Relaxed crystal structures

Tm2Ni2Pb (Cmmm), relaxed in r2SCAN:
{"group": "Cmmm", "cell": {"a": 3.934, "b": 13.996, "c": 3.606}, "sites": [["Tm", "4i", 0, 0.1414, 0], ["Ni", "4j", 0, 0.2994, 0.5], ["Pb", "2c", 0.5, 0, 0.5]]}

Ac2Ni2Hg (Cmmm), relaxed in r2SCAN:
{"group": "Cmmm", "cell": {"a": 4.101, "b": 15.179, "c": 4.05}, "sites": [["Ac", "4i", 0, 0.134, 0], ["Ni", "4j", 0, 0.2891, 0.5], ["Hg", "2c", 0.5, 0, 0.5]]}

Dy2Ni2Tl (Cmmm), relaxed in r2SCAN:
{"group": "Cmmm", "cell": {"a": 3.869, "b": 14.291, "c": 3.663}, "sites": [["Dy", "4i", 0, 0.1389, 0], ["Ni", "4j", 0, 0.2985, 0.5], ["Tl", "2c", 0.5, 0, 0.5]]}

Tm2Ni2In (Cmmm), relaxed in r2SCAN:
{"group": "Cmmm", "cell": {"a": 3.851, "b": 14.052, "c": 3.577}, "sites": [["Tm", "4i", 0, 0.1393, 0], ["Ni", "4j", 0, 0.3008, 0.5], ["In", "2c", 0.5, 0, 0.5]]}

Lu2Ni2Pb (Cmmm), relaxed in r2SCAN:
{"group": "Cmmm", "cell": {"a": 3.917, "b": 13.931, "c": 3.6}, "sites": [["Lu", "4i", 0, 0.1416, 0], ["Ni", "4j", 0, 0.2998, 0.5], ["Pb", "2c", 0.5, 0, 0.5]]}
